Relaxed surfaces of Cd2ZnMgAs4 (P21)

Miller indices refer to the conventional cell with roughly a = 5.9 Å, b = 7.8 Å, c = 8.0 Å, beta = 89.7°. A slab's termination, or an adsorbate's site, needn't be the most stable one. Unless it was free, the lattice is the bulk crystal's, which may come from another functional.

A (001) slab (16 As, 8 Cd, 4 Mg and 4 Zn atoms), relaxed in r2SCAN:
32
Lattice="5.8453 0 0 0 7.7177 0 0 0 28.6449" pbc="T T F"
As 5.109 4.055 7.434
As 3.619 0.499 7.481
Cd 5.68 6.532 7.714
Zn 3.052 2.72 8.024
As 0.887 3.274 9.127
As 2.048 7.224 9.084
Cd 3.351 4.991 9.45
Mg 5.478 1.03 9.54
Cd 2.684 1.018 11.224
Mg 0.391 4.776 11.253
As 3.828 3.379 11.602
As 4.968 7.07 11.601
As 0.828 0.344 13.061
As 2.269 4.378 13.215
Zn 3.158 6.744 13.394
Cd 5.736 2.752 13.465
Cd 0.127 6.61 15.179
Zn 2.705 2.885 15.251
As 3.594 0.519 15.429
As 5.034 4.203 15.584
As 0.894 3.211 17.044
As 2.035 7.238 17.043
Mg 5.472 0.917 17.392
Cd 3.179 4.877 17.421
Mg 0.384 4.889 19.105
Cd 2.511 1.132 19.195
As 4.976 7.133 19.518
As 3.815 3.365 19.561
Zn 2.81 6.579 20.621
Cd 0.183 2.673 20.931
As 0.754 0.196 21.211
As 2.243 4.358 21.163

A (001) slab (16 As, 8 Cd, 4 Mg and 4 Zn atoms), relaxed in r2SCAN:
32
Lattice="5.8453 0 0 0 7.7177 0 0 0 28.5579" pbc="T T F"
As 4.894 7.124 7.436
As 3.692 3.523 7.476
Cd 2.894 1.114 7.718
Mg 0.052 4.895 7.968
As 0.718 0.35 8.963
As 2.262 4.378 9.29
Zn 3.39 6.586 9.43
Cd 5.331 2.554 9.506
Cd 0.276 6.571 11.097
Zn 2.611 2.831 11.237
As 3.638 0.51 11.401
As 5.023 4.23 11.577
As 0.854 3.201 13.037
As 2.075 7.23 13.011
Mg 5.545 0.843 13.35
Cd 3.13 4.847 13.379
Cd 2.741 0.988 15.179
Mg 0.327 4.702 15.208
As 3.797 3.371 15.547
As 5.017 7.06 15.521
As 0.848 0.371 16.981
As 2.233 4.369 17.157
Zn 3.26 6.69 17.321
Cd 5.595 2.712 17.46
Zn 2.481 2.727 19.128
Cd 0.54 6.413 19.052
As 3.609 0.519 19.267
As 5.153 4.209 19.595
Mg 5.82 1.036 20.59
Cd 2.977 4.973 20.84
As 0.977 3.265 21.121
As 2.18 7.382 21.082

A (111) slab (24 As, 12 Cd, 6 Mg and 6 Zn atoms), relaxed in r2SCAN with the first 19 atoms held:
48
Lattice="9.6815 0 0 3.524 9.2044 0 0 0 26.2439" pbc="T T F"
Cd 8.413 3.016 11.013
Mg 9.719 0.299 11.211
Zn 3.475 2.707 11.289
As 2.611 0.326 11.798
Mg 7.009 6.99 11.87
Cd 11.668 6.799 12.325
As 10.014 4.652 12.365
As 4.512 6.123 12.61
As 10.074 8.834 13.094
As 8.304 1.315 13.367
As 4.394 3.811 13.406
As 8.181 5.529 13.73
Zn 6.834 3.333 13.923
Cd 1.64 3.123 14.032
As 2.401 0.583 14.224
Cd 5.295 7.248 14.933
Cd 4.883 0.66 15.033
Mg 9.714 7.148 15.231
Zn 9.627 0.352 15.31
As 6.01 2.783 7.553
Mg 3.833 4.241 7.826
As 4.012 6.916 8.126
Zn 7.491 4.498 8.172
Mg 7.031 0.496 8.399
As 8.147 8.533 8.388
Cd 5.565 9.082 8.622
As 9.954 1.901 8.946
As 1.989 3.58 9.46
As 8.161 6.345 9.498
As 11.898 7.753 9.602
Zn 10.521 5.687 9.894
As 5.875 2.956 10.103
Cd 5.238 5.638 10.068
Cd 5.21 0.307 10.867
Mg 3.424 4.49 15.907
As 12.303 7.129 16.006
Cd 8.07 4.417 16.337
As 6.369 2.388 16.52
As 10.524 3.551 16.599
As 6.795 6.572 17.016
As 8.388 8.374 17.402
As 0.814 1.302 17.476
Zn 3.276 1.066 17.555
Cd 7.854 0.642 17.81
As 4.525 3.2 17.921
Cd 10.754 5.453 18.292
Cd 4.795 5.856 18.482
As 12.318 7.42 18.544

A (100) slab (16 As, 8 Cd, 4 Mg and 4 Zn atoms), relaxed in r2SCAN with the first 16 atoms held:
32
Lattice="7.7177 0 0 0 7.9419 0 0 0 24.864" pbc="T T F"
As 4.218 1.291 10.139
As 7.06 5.214 10.121
Mg 0.852 3.059 10.668
Cd 2.737 7.139 10.837
Cd 6.596 0.816 11.112
Mg 4.711 4.895 11.281
As 3.201 2.74 11.829
As 0.36 6.664 11.811
As 7.229 2.687 13.035
As 4.396 6.864 13.208
Zn 2.898 0.945 13.662
Cd 1.002 4.833 13.704
Cd 4.861 3.128 14.091
Zn 6.757 7.016 14.133
As 0.537 1.097 14.587
As 3.37 5.274 14.76
As 7.25 2.628 6.894
As 4.392 6.903 7.199
Cd 1.042 4.502 7.886
Zn 2.779 0.479 8.172
Cd 5.135 3.233 8.308
Zn 6.424 7.162 8.54
As 0.438 1.125 8.66
As 3.399 5.28 8.782
As 4.19 1.401 16.15
As 7.134 5.244 16.064
Mg 1.15 3.154 16.354
Cd 2.493 7.281 16.525
Cd 6.52 0.461 16.88
Mg 4.734 4.496 16.881
As 3.165 2.792 17.932
As 0.382 6.627 17.895

A (11-1) slab (24 As, 12 Cd, 6 Mg and 6 Zn atoms), relaxed in r2SCAN with the first 19 atoms held:
48
Lattice="9.6815 0 0 -3.5344 9.2114 0 0 0 26.2196" pbc="T T F"
Zn 6.84 5.14 10.995
Cd 1.645 5.132 11.231
Cd -1.538 7.796 11.207
As 0.988 7.715 11.937
Cd 5.305 1.08 12.087
Mg 0.043 1.291 12.32
As -1.372 3.67 12.485
As 2.616 1.818 12.583
As 4.657 8.403 13.001
As 6.49 6.783 13.101
As 2.406 4.06 13.542
As 6.556 2.609 13.823
Cd 4.889 4.805 13.87
Zn -0.049 4.895 14.274
As 0.87 7.282 14.343
Mg 3.491 0.641 14.836
Zn 3.31 7.5 15.012
Cd 8.149 0.945 15.225
Cd -1.884 7.493 15.249
Cd 2.275 3.832 7.727
As 4.432 5.326 7.696
Cd 6.503 3.877 8.128
Cd 5.209 7.833 8.263
As 2.463 1.238 8.409
As 2.681 8.613 8.461
Mg 0.142 8.143 8.591
As -1.538 6.076 8.904
As 0.216 4.41 9.173
As 6.022 1.604 9.493
As 0.567 0.282 9.661
Cd 8.519 2.323 9.897
Zn 3.583 2.458 10.247
As 4.38 4.951 10.216
Mg 3.402 7.543 10.813
As 1 0.941 16.029
Cd 1.808 3.626 16.258
Mg 6.196 3.835 16.273
As 4.697 6.015 16.492
As -0.93 4.233 16.625
As 4.864 1.666 16.849
As 6.627 0.033 17.299
As -1.057 6.428 17.691
Cd 1.556 6.964 17.742
Zn 6.377 7.315 17.719
Mg 8.496 1.921 17.96
Zn 2.994 1.119 18.129
As 3.161 4.94 18.079
As 0.783 0.379 18.505
